Relaxed point defects in La3Si6N11 (P4bm)

Each is one defect in a periodic cell, named by the atoms that it adds and removes. Nearby atoms may have rearranged, and its site needn't be the most stable one. Unless it was free, the lattice is the bulk crystal's, which may come from another functional.

One N vacancy (La12N43Si24, charge +3), loosely relaxed in r2SCAN:
79
Lattice="0 0 9.6999 10.1969 0 0 0 10.1969 0" pbc="T T T"
La 1.799 3.314 0.012
La 5.114 5.087 0.009
La 8.353 6.904 0.041
La 3.303 8.239 0.039
La 7.12 1.822 0.116
Si 9.023 3.918 0.206
Si 1.185 6.288 0.194
Si 6.314 8.972 0.189
N 0.009 5.098 0.31
N 5.099 10.176 0.341
N 0.741 7.813 0.843
N 9.495 2.388 0.886
N 4.046 2.617 0.927
N 7.492 4.337 0.865
N 2.712 5.831 0.873
N 5.846 7.471 0.866
N 7.824 9.446 0.862
Si 0.782 8.064 2.538
Si 9.393 2.17 2.599
Si 4.231 2.974 2.623
Si 7.223 4.308 2.569
Si 2.943 5.891 2.592
Si 5.892 7.241 2.582
Si 8.063 9.404 2.582
N 1.874 9.436 2.836
Si 2.091 0.863 3.02
N 5.873 3.282 2.996
N 8.403 0.825 3.075
N 0.828 1.919 3.132
N 3.238 4.284 3.146
N 6.907 5.917 3.088
N 4.274 6.911 3.079
N 9.403 8.42 3.108
N 3.569 1.561 3.441
N 8.602 3.54 3.388
N 1.566 6.719 3.375
N 6.663 8.644 3.373
La 6.931 1.852 4.847
La 5.109 5.117 4.823
La 8.331 6.922 4.878
La 3.306 8.313 4.887
La 10.077 10.171 4.923
Si 3.937 1.173 5.13
La 1.845 3.345 5.081
Si 8.996 3.909 5.071
Si 1.176 6.323 5.052
Si 6.296 9.002 5.065
N 10.184 5.119 5.192
N 5.106 10.183 5.228
N 2.357 0.723 5.69
N 9.45 2.371 5.728
N 4.361 2.721 5.737
N 7.444 4.289 5.743
N 2.715 5.865 5.713
N 5.853 7.463 5.718
N 0.792 7.869 5.729
N 7.83 9.431 5.73
Si 2.097 0.762 7.411
Si 9.399 2.126 7.438
Si 4.315 2.997 7.421
Si 2.963 5.901 7.42
Si 5.901 7.212 7.428
Si 0.811 8.057 7.45
Si 8.064 9.38 7.441
Si 7.219 4.264 7.459
N 3.265 4.277 7.923
N 8.413 0.788 7.982
N 0.823 1.803 7.956
N 5.894 3.24 8.043
N 6.89 5.881 7.962
N 4.289 6.894 7.959
N 9.394 8.38 7.963
N 1.819 9.389 8.027
N 3.508 1.547 8.172
N 8.626 3.503 8.244
N 1.582 6.662 8.225
N 6.667 8.615 8.22
Si 4.203 1.275 9.671
La 10.163 10.132 9.694

One N vacancy (La12N43Si24, charge -3), loosely relaxed in r2SCAN:
79
Lattice="0 0 9.6999 10.1969 0 0 0 10.1969 0" pbc="T T T"
Si 3.898 1.2 0.212
Si 8.988 3.888 0.201
Si 1.21 6.306 0.201
Si 6.3 8.994 0.211
La 6.735 1.635 0.293
N 0 5.096 0.318
La 3.462 8.558 0.305
N 2.243 0.898 0.873
N 9.465 2.38 0.886
N 4.195 2.856 0.872
N 7.481 4.364 0.886
N 2.717 5.832 0.887
N 6 7.339 0.873
N 0.736 7.814 0.887
N 7.956 9.293 0.872
Si 2.096 0.848 2.579
Si 9.394 2.127 2.579
Si 4.247 3.002 2.579
Si 7.228 4.293 2.579
Si 2.97 5.903 2.58
Si 5.95 7.192 2.579
Si 0.807 8.066 2.58
Si 8.102 9.344 2.578
N 8.377 0.787 3.067
N 5.887 3.279 3.066
N 4.309 6.918 3.068
N 1.825 9.404 3.068
N 0.778 1.819 3.187
N 3.273 4.319 3.187
N 6.923 5.875 3.187
N 9.421 8.372 3.186
N 3.476 1.621 3.393
N 8.608 3.507 3.383
N 1.588 6.684 3.383
N 6.722 8.572 3.393
La 6.933 1.834 4.857
La 5.097 5.096 4.864
La 3.264 8.359 4.875
La 0.001 10.194 4.864
Si 3.903 1.193 5.035
La 1.852 3.244 4.973
La 8.347 6.949 4.973
Si 6.294 9 5.035
Si 8.993 3.893 5.059
Si 1.203 6.299 5.058
N 5.098 10.194 5.121
N 0 5.096 5.175
N 2.382 0.741 5.708
N 9.392 2.354 5.723
N 4.357 2.714 5.708
N 7.454 4.292 5.723
N 2.742 5.9 5.723
N 5.843 7.478 5.708
N 0.805 7.838 5.723
N 7.815 9.454 5.708
Si 2.122 0.8 7.425
Si 9.328 2.108 7.446
Si 4.295 2.974 7.424
Si 7.208 4.227 7.446
Si 2.987 5.965 7.446
Si 5.901 7.218 7.424
Si 0.869 8.083 7.446
Si 8.075 9.392 7.424
N 0.751 1.768 7.887
N 3.327 4.344 7.888
N 6.868 5.847 7.889
N 9.445 8.423 7.886
N 8.314 0.803 7.971
N 5.903 3.213 7.97
N 4.291 6.979 7.968
N 1.882 9.388 7.969
N 3.411 1.685 8.194
N 8.653 3.553 8.202
N 1.541 6.637 8.201
N 6.786 8.507 8.194
La 1.838 3.26 9.67
La 5.096 5.096 9.676
La 8.361 6.934 9.67
La 0 10.192 9.676

One N vacancy (La12N43Si24, charge +1), loosely relaxed in r2SCAN:
79
Lattice="0 0 9.6999 10.1969 0 0 0 10.1969 0" pbc="T T T"
La 6.922 1.849 0.039
La 5.102 5.095 0.003
La 8.341 6.924 0.044
La 3.277 8.292 0.042
La 1.818 3.274 0.105
Si 8.99 3.896 0.19
Si 1.172 6.275 0.194
Si 6.286 8.995 0.22
Si 3.896 1.171 0.296
N 10.192 5.075 0.316
N 5.072 10.17 0.396
N 0.734 7.804 0.847
N 9.414 2.362 0.851
N 4.291 2.726 0.915
N 7.468 4.337 0.872
N 2.703 5.841 0.881
N 5.869 7.456 0.873
N 7.821 9.441 0.872
Si 2.205 0.831 2.55
Si 0.806 8.061 2.545
Si 9.404 2.142 2.558
Si 4.304 2.984 2.621
Si 7.247 4.304 2.587
Si 2.964 5.897 2.592
Si 5.913 7.228 2.587
Si 8.071 9.4 2.586
N 1.874 9.395 2.941
N 0.862 1.841 2.995
N 8.413 0.814 3.099
N 5.919 3.296 3.107
N 3.279 4.291 3.13
N 6.938 5.917 3.105
N 4.296 6.905 3.089
N 9.41 8.405 3.102
N 3.559 1.574 3.402
N 8.647 3.529 3.375
N 1.579 6.694 3.381
N 6.677 8.632 3.378
La 0.018 0.01 4.823
La 5.11 5.106 4.847
La 6.954 1.842 4.89
La 1.853 3.269 4.929
La 8.35 6.941 4.905
La 3.289 8.334 4.868
Si 3.908 1.177 5.096
Si 9.016 3.908 5.059
Si 1.195 6.303 5.061
Si 6.295 9.006 5.059
N 0 5.114 5.183
N 5.103 10.192 5.194
N 9.471 2.372 5.724
N 7.47 4.315 5.721
N 2.726 5.847 5.724
N 5.852 7.475 5.725
N 0.791 7.851 5.729
N 7.833 9.44 5.718
N 2.37 0.735 5.753
N 4.313 2.71 5.769
Si 9.4 2.133 7.441
Si 7.22 4.293 7.431
Si 2.951 5.883 7.435
Si 5.891 7.234 7.435
Si 0.803 8.069 7.448
Si 8.054 9.398 7.43
Si 2.118 0.79 7.47
Si 4.27 2.957 7.479
N 6.906 5.91 7.941
N 8.378 0.81 7.96
N 0.804 1.806 8
N 5.887 3.292 7.973
N 3.245 4.273 7.982
N 4.279 6.894 7.958
N 9.377 8.384 7.952
N 1.802 9.389 8.026
N 8.609 3.523 8.218
N 1.565 6.663 8.225
N 6.65 8.639 8.231
N 3.493 1.549 8.311
La 10.142 10.187 9.691

One N vacancy (La12N43Si24, charge -1), loosely relaxed in r2SCAN:
79
Lattice="0 0 9.6999 10.1969 0 0 0 10.1969 0" pbc="T T T"
La 1.813 3.283 0.004
La 8.385 6.908 0
La 6.812 1.71 0.069
La 3.381 8.475 0.072
Si 3.855 1.247 0.216
Si 8.986 3.884 0.224
Si 1.212 6.307 0.226
Si 6.352 8.946 0.245
N 0.001 5.096 0.341
N 2.247 0.887 0.879
N 9.431 2.358 0.887
N 4.202 2.856 0.88
N 7.46 4.325 0.89
N 2.739 5.867 0.89
N 6.001 7.329 0.885
N 0.775 7.836 0.891
N 7.971 9.285 0.886
Si 2.087 0.846 2.588
Si 9.38 2.116 2.591
Si 4.248 3.012 2.589
Si 7.221 4.277 2.593
Si 2.98 5.915 2.593
Si 5.953 7.176 2.595
Si 0.821 8.073 2.595
Si 8.119 9.339 2.595
N 8.374 0.778 3.086
N 5.882 3.272 3.086
N 4.318 6.92 3.089
N 1.829 9.41 3.089
N 0.776 1.827 3.174
N 3.266 4.32 3.176
N 6.935 5.869 3.185
N 9.427 8.359 3.185
N 3.505 1.592 3.36
N 8.602 3.498 3.389
N 1.597 6.69 3.389
N 6.696 8.598 3.365
La 6.942 1.838 4.892
La 1.843 3.258 4.948
La 5.095 5.097 4.862
La 3.256 8.349 4.901
La 10.195 10.192 4.862
Si 3.905 1.192 5.026
La 8.358 6.941 4.967
Si 6.291 9.003 5.029
Si 8.999 3.898 5.055
Si 1.198 6.294 5.055
N 5.097 10.196 5.121
N 0 5.096 5.17
N 2.38 0.751 5.705
N 9.411 2.366 5.73
N 4.347 2.716 5.705
N 7.467 4.313 5.729
N 2.729 5.881 5.731
N 5.848 7.482 5.711
N 0.783 7.825 5.731
N 7.811 9.448 5.711
Si 2.124 0.807 7.415
Si 9.359 2.123 7.441
Si 4.289 2.972 7.414
Si 7.221 4.264 7.44
Si 2.972 5.932 7.442
Si 5.901 7.23 7.421
Si 0.831 8.071 7.44
Si 8.064 9.392 7.421
N 0.78 1.793 7.911
N 5.904 3.241 7.949
N 3.302 4.315 7.913
N 6.892 5.884 7.909
N 9.408 8.4 7.91
N 1.856 9.388 7.948
N 8.336 0.808 7.954
N 4.287 6.957 7.952
N 3.477 1.619 8.192
N 8.627 3.53 8.234
N 1.568 6.668 8.236
N 6.704 8.589 8.205
La 5.098 5.099 9.696
La 10.194 10.195 9.696

One N vacancy (La12N43Si24, charge +2, atomic moments summing to 0.5 μB), loosely relaxed in r2SCAN:
79
Lattice="0 0 9.6999 10.1969 0 0 0 10.1969 0" pbc="T T T"
La 7.009 1.844 0.042
La 8.344 6.914 0.04
La 3.284 8.265 0.04
La 1.811 3.305 0.055
Si 4.023 1.205 0.151
Si 9.001 3.904 0.198
Si 1.177 6.277 0.197
Si 6.305 8.983 0.209
N -0.001 5.083 0.318
N 5.095 10.175 0.377
N 0.737 7.806 0.847
N 9.446 2.369 0.864
N 4.2 2.697 0.919
N 7.472 4.332 0.869
N 2.709 5.837 0.877
N 5.855 7.463 0.868
N 7.828 9.441 0.869
Si 0.788 8.051 2.545
Si 9.382 2.153 2.572
Si 4.272 2.985 2.626
Si 7.234 4.305 2.58
Si 2.953 5.894 2.593
Si 5.903 7.233 2.582
Si 8.066 9.401 2.586
Si 2.138 0.851 2.753
N 1.867 9.404 2.911
N 8.405 0.817 3.094
N 0.836 1.879 3.054
N 5.897 3.291 3.066
N 3.258 4.289 3.14
N 6.92 5.917 3.098
N 4.286 6.907 3.085
N 9.404 8.408 3.105
N 3.555 1.57 3.417
N 8.626 3.534 3.379
N 1.572 6.702 3.38
N 6.67 8.634 3.374
La 5.111 5.106 4.845
La 6.947 1.851 4.881
La 8.345 6.931 4.898
La 3.297 8.314 4.891
La 10.149 10.183 4.869
La 1.854 3.305 5.008
Si 3.914 1.17 5.111
Si 9.011 3.909 5.06
Si 1.188 6.311 5.059
Si 6.295 9.005 5.057
N -0.001 5.113 5.186
N 5.102 10.187 5.2
N 2.363 0.727 5.735
N 9.47 2.373 5.724
N 7.466 4.311 5.726
N 2.721 5.852 5.721
N 5.848 7.472 5.72
N 0.793 7.858 5.734
N 7.83 9.436 5.722
N 4.334 2.709 5.753
Si 2.112 0.775 7.448
Si 9.406 2.133 7.438
Si 7.228 4.289 7.437
Si 2.956 5.888 7.43
Si 5.897 7.226 7.43
Si 8.057 9.39 7.433
Si 4.297 2.976 7.451
Si 0.806 8.064 7.454
N 6.908 5.905 7.946
N 8.399 0.801 7.963
N 0.818 1.808 7.985
N 5.899 3.28 7.992
N 3.255 4.272 7.956
N 4.284 6.894 7.958
N 9.383 8.385 7.959
N 1.811 9.388 8.033
N 3.51 1.548 8.244
N 8.622 3.517 8.226
N 1.573 6.662 8.228
N 6.653 8.633 8.226
La 5.114 5.095 9.693
La 10.147 10.162 9.69

One N vacancy (La12N43Si24, charge -2, atomic moments summing to 0.4 μB), loosely relaxed in r2SCAN:
79
Lattice="0 0 9.6999 10.1969 0 0 0 10.1969 0" pbc="T T T"
Si 3.874 1.224 0.213
La 6.767 1.668 0.179
Si 8.987 3.886 0.214
Si 1.211 6.307 0.213
La 3.43 8.527 0.19
Si 6.324 8.97 0.214
N 0.001 5.096 0.327
N 2.243 0.895 0.877
N 9.447 2.369 0.888
N 4.199 2.855 0.877
N 7.47 4.347 0.889
N 2.727 5.848 0.889
N 5.997 7.338 0.877
N 0.751 7.824 0.89
N 7.956 9.296 0.877
Si 2.09 0.848 2.585
Si 9.387 2.123 2.586
Si 4.247 3.008 2.585
Si 7.224 4.286 2.586
Si 2.973 5.907 2.587
Si 5.95 7.185 2.585
Si 0.812 8.069 2.587
Si 8.109 9.343 2.585
N 8.377 0.783 3.079
N 5.884 3.277 3.077
N 4.313 6.917 3.079
N 1.823 9.408 3.078
N 0.777 1.826 3.182
N 3.268 4.319 3.183
N 6.929 5.874 3.184
N 9.421 8.366 3.184
N 3.491 1.605 3.376
N 8.605 3.503 3.388
N 1.592 6.688 3.387
N 6.707 8.587 3.377
La 6.936 1.84 4.878
La 5.099 5.092 4.863
La 3.256 8.358 4.887
La 0.003 10.193 4.863
Si 3.904 1.192 5.031
La 1.848 3.249 4.961
La 8.353 6.943 4.964
Si 6.293 9.001 5.031
Si 8.996 3.896 5.058
Si 1.201 6.297 5.058
N 5.098 10.196 5.123
N 0.001 5.096 5.173
N 2.382 0.746 5.708
N 9.401 2.36 5.728
N 4.351 2.715 5.708
N 7.461 4.301 5.728
N 2.737 5.892 5.728
N 5.846 7.478 5.707
N 0.796 7.832 5.728
N 7.815 9.449 5.707
Si 2.122 0.803 7.42
Si 9.342 2.114 7.444
Si 4.292 2.974 7.42
Si 7.214 4.241 7.444
Si 2.982 5.951 7.445
Si 5.904 7.219 7.42
Si 0.855 8.078 7.445
Si 8.074 9.389 7.42
N 0.765 1.78 7.9
N 3.315 4.331 7.9
N 6.88 5.861 7.9
N 9.431 8.411 7.899
N 8.324 0.803 7.962
N 5.903 3.224 7.962
N 4.293 6.969 7.96
N 1.873 9.389 7.962
N 3.439 1.656 8.195
N 8.637 3.537 8.221
N 1.557 6.654 8.22
N 6.757 8.536 8.194
La 1.826 3.273 9.683
La 5.095 5.095 9.686
La 8.374 6.922 9.682
La 0 10.191 9.686

One La vacancy (La11N44Si24, charge -3), loosely relaxed in r2SCAN:
79
Lattice="0 0 9.6999 10.1969 0 0 0 10.1969 0" pbc="T T T"
La 1.81 3.235 0.094
La 8.337 6.905 0.094
La 3.265 8.366 0.123
Si 3.978 1.217 0.231
Si 8.93 3.83 0.169
Si 1.166 6.263 0.223
Si 6.316 9.076 0.23
N 10.173 5.072 0.307
N 5.008 10.106 0.421
N 2.375 0.766 0.865
N 9.538 2.393 0.873
N 4.219 2.783 0.913
N 7.494 4.438 0.875
N 2.709 5.837 0.899
N 5.865 7.474 0.865
N 0.739 7.805 0.9
N 7.882 9.318 0.913
Si 2.122 0.805 2.567
Si 9.391 2.115 2.552
Si 4.27 2.982 2.603
Si 7.214 4.292 2.553
Si 2.966 5.891 2.599
Si 5.905 7.219 2.566
Si 0.793 8.063 2.6
Si 8.082 9.368 2.602
N 8.419 0.778 3.139
N 0.804 1.806 3.131
N 5.877 3.32 3.135
N 6.907 5.903 3.131
N 4.288 6.914 3.102
N 1.818 9.384 3.101
N 3.261 4.297 3.172
N 9.396 8.36 3.173
N 3.51 1.569 3.386
N 8.603 3.503 3.352
N 1.589 6.685 3.396
N 6.669 8.608 3.386
La 10.191 0.005 4.881
La 6.951 1.864 4.868
La 5.109 5.076 4.88
La 3.242 8.347 4.912
Si 3.899 1.179 5.048
La 1.838 3.224 4.962
Si 9.014 3.915 5.006
La 8.328 6.932 4.963
Si 6.277 8.997 5.048
N 0.009 5.105 5.13
Si 1.198 6.295 5.061
N 5.107 0.008 5.152
N 2.393 0.713 5.742
N 9.462 2.401 5.68
N 4.301 2.708 5.712
N 7.502 4.365 5.683
N 2.723 5.871 5.744
N 5.812 7.489 5.74
N 0.774 7.819 5.745
N 7.807 9.401 5.709
Si 9.422 2.159 7.405
Si 4.291 2.977 7.425
Si 7.259 4.322 7.407
Si 8.077 9.387 7.423
Si 2.154 0.807 7.462
Si 2.96 5.889 7.461
Si 5.907 7.251 7.461
Si 0.791 8.057 7.462
N 8.568 0.75 7.812
N 5.851 3.466 7.814
N 0.868 1.891 7.9
N 3.213 4.26 7.936
N 6.989 5.965 7.902
N 9.358 8.309 7.934
N 4.301 6.878 7.974
N 1.78 9.399 7.976
N 8.672 3.572 8.148
N 3.576 1.557 8.233
N 1.575 6.672 8.248
N 6.657 8.674 8.232
La 10.084 0.061 9.666
La 5.164 4.98 9.666

One La vacancy (La11N44Si24, charge -2, atomic moments summing to 0.7 μB), loosely relaxed in r2SCAN:
79
Lattice="0 0 9.6999 10.1969 0 0 0 10.1969 0" pbc="T T T"
La 5.149 4.999 0.002
La 1.82 3.228 0.109
La 8.33 6.917 0.111
Si 3.982 1.219 0.233
Si 8.92 3.821 0.187
N 10.161 5.061 0.234
Si 1.164 6.263 0.204
La 3.271 8.372 0.151
Si 6.319 9.08 0.232
N 5.011 10.109 0.416
N 2.382 0.767 0.866
N 9.55 2.4 0.882
N 4.221 2.785 0.911
N 7.499 4.449 0.882
N 2.688 5.819 0.897
N 5.867 7.479 0.865
N 0.721 7.786 0.897
N 7.885 9.319 0.911
Si 2.129 0.802 2.569
Si 9.398 2.117 2.561
Si 4.272 2.98 2.602
Si 7.216 4.297 2.561
Si 2.957 5.886 2.597
Si 5.902 7.227 2.569
Si 0.789 8.056 2.597
Si 8.08 9.37 2.602
N 8.425 0.779 3.133
N 0.813 1.807 3.128
N 5.878 3.326 3.132
N 6.907 5.91 3.128
N 4.281 6.915 3.086
N 1.819 9.378 3.087
N 3.26 4.293 3.168
N 9.394 8.36 3.169
N 3.517 1.568 3.388
N 8.605 3.506 3.356
N 1.579 6.677 3.394
N 6.669 8.614 3.388
La 6.947 1.847 4.834
La 0.004 0.007 4.867
La 1.835 3.226 4.944
La 5.101 5.1 4.864
La 8.328 6.934 4.944
La 3.256 8.352 4.887
Si 9.014 3.915 5.012
Si 3.905 1.179 5.053
N 0.007 5.104 5.146
Si 1.196 6.293 5.064
Si 6.279 9.001 5.052
N 5.11 0.009 5.16
N 2.396 0.715 5.744
N 9.459 2.398 5.685
N 4.311 2.712 5.713
N 7.496 4.359 5.685
N 2.727 5.875 5.74
N 5.815 7.491 5.744
N 0.779 7.824 5.74
N 7.812 9.407 5.712
Si 9.432 2.138 7.395
Si 4.285 2.97 7.423
Si 7.24 4.331 7.395
Si 8.072 9.381 7.422
Si 2.163 0.799 7.462
Si 2.968 5.897 7.455
Si 5.899 7.261 7.461
Si 0.798 8.064 7.455
N 8.572 0.748 7.836
N 5.849 3.471 7.838
N 0.863 1.875 7.907
N 3.235 4.268 7.932
N 6.97 5.957 7.909
N 9.365 8.324 7.931
N 4.302 6.88 7.988
N 1.782 9.398 7.987
N 3.578 1.558 8.233
N 8.633 3.533 8.163
N 1.575 6.671 8.236
N 6.659 8.674 8.233
La 10.101 0.052 9.696

One Si vacancy (La12N44Si23, charge -4), loosely relaxed in r2SCAN:
79
Lattice="0 0 9.6999 10.1969 0 0 0 10.1969 0" pbc="T T T"
La 6.857 1.75 0.006
La 3.006 8.09 0.038
La 1.81 3.823 0.116
La 8.921 6.91 0.116
Si 3.845 1.171 0.229
Si 6.272 8.941 0.229
Si 8.895 3.799 0.292
N 5.047 10.143 0.36
N 10.045 4.95 0.553
N 2.317 0.806 0.906
N 9.251 2.223 0.917
N 4.378 2.694 0.897
N 7.318 4.153 0.915
N 3.066 5.822 0.891
N 5.908 7.414 0.907
N 0.727 8.17 0.888
N 7.794 9.475 0.897
Si 2.092 0.832 2.597
Si 9.326 2.069 2.616
Si 4.278 2.965 2.593
Si 7.166 4.229 2.615
Si 3.052 5.912 2.561
Si 5.929 7.191 2.598
Si 0.816 8.153 2.558
Si 8.063 9.378 2.594
N 0.753 1.818 3.138
N 6.917 5.852 3.138
N 9.379 8.364 3.148
N 8.35 0.763 3.217
N 5.86 3.253 3.216
N 3.263 4.278 3.15
N 4.341 6.916 3.217
N 1.82 9.441 3.217
N 1.618 6.719 3.303
N 3.488 1.59 3.388
N 8.57 3.474 3.392
N 6.689 8.586 3.388
La 1.86 3.261 4.945
La 5.084 5.103 4.888
La 8.359 6.959 4.943
La 3.245 8.337 4.937
La 0 10.188 4.889
Si 3.902 1.191 5.038
La 6.948 1.846 5.02
Si 9.01 3.913 5.02
Si 1.202 6.302 4.952
Si 6.291 9 5.038
N 0.006 5.106 5.063
N 5.096 10.193 5.134
N 2.722 5.834 5.631
N 0.736 7.823 5.63
N 2.38 0.796 5.725
N 9.453 2.412 5.728
N 4.356 2.7 5.723
N 7.508 4.355 5.727
N 5.897 7.478 5.725
N 7.8 9.454 5.723
Si 2.14 0.84 7.441
Si 9.414 2.161 7.437
Si 4.292 2.957 7.434
Si 7.258 4.316 7.437
Si 2.933 5.923 7.368
Si 5.938 7.239 7.442
Si 0.825 8.033 7.367
Si 8.056 9.393 7.434
N 8.375 0.829 7.883
N 0.833 1.883 7.921
N 5.925 3.279 7.884
N 3.29 4.299 7.855
N 6.981 5.932 7.923
N 4.313 6.887 7.861
N 9.397 8.39 7.855
N 1.788 9.412 7.864
N 1.571 6.67 8.056
N 3.572 1.545 8.215
N 8.606 3.509 8.25
N 6.645 8.67 8.215
La 0.026 0.085 9.662
La 5.173 5.138 9.663

One Si vacancy (La12N44Si23, charge -3, atomic moments summing to 0.7 μB), loosely relaxed in r2SCAN:
79
Lattice="0 0 9.6999 10.1969 0 0 0 10.1969 0" pbc="T T T"
La 6.854 1.751 0.047
La 1.902 3.682 0.085
La 8.78 7.003 0.085
La 2.967 8.057 0.057
Si 3.845 1.156 0.231
Si 6.257 8.942 0.232
Si 8.9 3.803 0.257
N 10.088 4.991 0.44
N 5.046 10.143 0.358
N 2.312 0.828 0.908
N 9.299 2.274 0.92
N 4.373 2.689 0.892
N 7.371 4.202 0.919
N 3.042 5.774 0.878
N 5.929 7.41 0.91
N 0.679 8.147 0.877
N 7.788 9.471 0.895
Si 3.035 5.894 2.548
Si 0.797 8.134 2.547
Si 2.095 0.825 2.605
Si 9.342 2.087 2.622
Si 4.284 2.96 2.595
Si 7.185 4.245 2.621
Si 5.922 7.194 2.607
Si 8.059 9.384 2.598
N 0.764 1.82 3.141
N 6.92 5.863 3.142
N 8.35 0.78 3.189
N 5.877 3.254 3.189
N 3.261 4.267 3.151
N 4.327 6.906 3.198
N 9.368 8.363 3.151
N 1.81 9.425 3.198
N 1.6 6.699 3.303
N 3.5 1.58 3.385
N 8.596 3.499 3.388
N 6.678 8.599 3.386
La 1.855 3.26 4.95
La 5.09 5.108 4.878
La 3.248 8.34 4.925
La 0.002 10.192 4.879
Si 3.905 1.188 5.042
La 6.951 1.848 5.002
Si 9.012 3.914 5.033
Si 1.199 6.298 4.965
La 8.358 6.957 4.951
Si 6.288 9.002 5.043
N 0.004 5.105 5.099
N 5.098 10.195 5.149
N 2.723 5.829 5.643
N 0.733 7.823 5.642
N 2.382 0.796 5.728
N 9.449 2.405 5.731
N 4.367 2.699 5.723
N 7.501 4.35 5.729
N 5.896 7.479 5.73
N 7.797 9.466 5.725
Si 2.136 0.836 7.44
Si 9.422 2.159 7.436
Si 4.31 2.952 7.431
Si 7.257 4.324 7.435
Si 2.933 5.916 7.377
Si 5.935 7.235 7.441
Si 0.817 8.032 7.376
Si 8.05 9.41 7.433
N 8.373 0.842 7.905
N 0.838 1.891 7.931
N 5.939 3.277 7.905
N 3.287 4.286 7.86
N 6.989 5.937 7.932
N 4.314 6.871 7.873
N 9.384 8.388 7.859
N 1.773 9.412 7.874
N 1.56 6.659 8.069
N 3.561 1.556 8.226
N 8.638 3.54 8.243
N 6.654 8.66 8.227
La 0.031 0.082 9.676
La 5.173 5.14 9.678

One interstitial N atom (La12N45Si24, charge +1), loosely relaxed in r2SCAN:
81
Lattice="0 0 9.6999 10.1969 0 0 0 10.1969 0" pbc="T T T"
La 1.841 3.249 0.018
La 8.348 6.939 0.02
La 6.912 1.809 0.095
La 3.234 8.325 0.066
Si 3.889 1.158 0.189
Si 9.005 3.904 0.171
Si 1.18 6.274 0.214
Si 6.26 8.984 0.19
N 10.189 5.089 0.312
N 5.037 10.132 0.272
N 2.349 0.76 0.871
N 9.456 2.382 0.851
N 4.371 2.677 0.867
N 7.484 4.354 0.851
N 2.709 5.82 0.885
N 5.863 7.445 0.873
N 0.726 7.804 0.884
N 7.778 9.467 0.868
Si 2.112 0.758 2.578
Si 9.399 2.216 2.556
Si 4.334 2.873 2.569
Si 7.318 4.299 2.556
Si 2.984 5.888 2.587
Si 5.86 7.208 2.58
Si 0.792 8.079 2.586
Si 7.975 9.43 2.57
N 6.601 1.504 2.755
N 6.126 2.996 3.05
N 8.097 1.025 3.051
N 0.733 1.707 3.114
N 3.472 4.282 3.102
N 6.809 5.828 3.115
N 4.254 6.943 3.114
N 9.384 8.568 3.1
N 1.846 9.35 3.114
N 8.731 3.629 3.339
N 3.498 1.544 3.376
N 1.537 6.632 3.374
N 6.646 8.594 3.377
La 0.007 0 4.908
La 1.841 3.25 4.911
La 5.103 5.111 4.909
La 8.347 6.938 4.911
La 3.236 8.33 4.918
Si 3.879 1.155 5.051
Si 9.008 3.907 5.057
Si 1.18 6.275 5.063
Si 6.257 8.975 5.051
La 6.881 1.777 5.243
N 10.194 5.094 5.23
N 5.052 10.147 5.238
N 2.338 0.763 5.717
N 9.449 2.374 5.713
N 4.322 2.693 5.711
N 7.475 4.347 5.713
N 2.717 5.839 5.721
N 5.865 7.435 5.719
N 0.743 7.812 5.72
N 7.794 9.418 5.712
Si 2.124 0.789 7.433
Si 9.399 2.135 7.427
Si 4.284 2.948 7.425
Si 7.236 4.298 7.427
Si 2.952 5.889 7.436
Si 5.892 7.219 7.435
Si 0.794 8.048 7.435
Si 8.05 9.38 7.426
N 8.363 0.81 7.896
N 0.803 1.8 7.95
N 5.91 3.263 7.896
N 3.277 4.272 7.937
N 4.279 6.9 7.943
N 9.374 8.373 7.936
N 1.805 9.373 7.944
N 6.903 5.899 7.951
N 3.511 1.564 8.221
N 8.629 3.527 8.204
N 1.562 6.658 8.234
N 6.666 8.607 8.222
La 5.091 5.09 9.679
La 10.185 10.186 9.679

One interstitial N atom (La12N45Si24, charge +3), loosely relaxed in r2SCAN:
81
Lattice="0 0 9.6999 10.1969 0 0 0 10.1969 0" pbc="T T T"
La 6.958 1.856 0.035
La 1.867 3.282 0.001
La 8.382 6.965 0.002
Si 9.036 3.935 0.13
La 3.265 8.355 0.056
Si 3.922 1.189 0.184
Si 1.203 6.299 0.204
Si 6.29 9.017 0.184
N 5.111 0.01 0.3
N 0.015 5.111 0.29
N 9.472 2.406 0.814
N 7.507 4.372 0.813
N 2.38 0.786 0.858
N 4.402 2.721 0.857
N 2.731 5.835 0.873
N 5.889 7.476 0.859
N 0.742 7.827 0.872
N 7.82 9.499 0.859
Si 9.464 2.309 2.51
Si 4.286 2.872 2.549
Si 7.41 4.364 2.509
Si 2.121 0.753 2.56
Si 2.99 5.898 2.578
Si 5.855 7.217 2.561
Si 0.802 8.086 2.577
Si 7.972 9.382 2.551
N 7.945 1.144 2.911
N 6.245 2.846 2.91
N 6.672 1.573 3.054
N 0.725 1.696 3.096
N 3.5 4.289 3.102
N 6.798 5.821 3.097
N 4.26 6.948 3.106
N 9.39 8.597 3.103
N 1.853 9.355 3.106
N 8.79 3.69 3.296
N 3.502 1.548 3.359
N 1.54 6.636 3.364
N 6.65 8.597 3.359
La 0.051 0.004 4.913
La 1.848 3.272 4.925
La 5.103 5.151 4.912
La 8.37 6.944 4.929
La 3.251 8.342 4.914
Si 3.904 1.173 5.025
Si 8.999 3.899 5.036
Si 6.277 8.999 5.026
Si 1.183 6.277 5.054
N 10.191 5.09 5.237
N 5.09 10.185 5.233
N 2.369 0.785 5.706
N 9.43 2.364 5.688
N 4.368 2.701 5.706
N 7.463 4.329 5.688
N 2.724 5.842 5.709
N 5.887 7.465 5.707
N 0.747 7.819 5.709
N 7.803 9.465 5.706
La 6.821 1.716 5.843
Si 2.161 0.796 7.421
Si 9.457 2.166 7.41
Si 4.291 2.978 7.422
Si 7.266 4.356 7.409
Si 2.968 5.916 7.422
Si 5.898 7.258 7.422
Si 0.821 8.064 7.422
Si 8.079 9.388 7.422
N 8.339 0.86 7.862
N 0.84 1.818 7.925
N 5.96 3.239 7.862
N 3.315 4.3 7.928
N 6.921 5.937 7.925
N 4.292 6.928 7.931
N 9.403 8.412 7.927
N 1.834 9.387 7.932
N 3.549 1.58 8.21
N 8.654 3.554 8.167
N 1.584 6.68 8.224
N 6.682 8.645 8.21
La 0.033 0.008 9.669
La 5.108 5.135 9.67
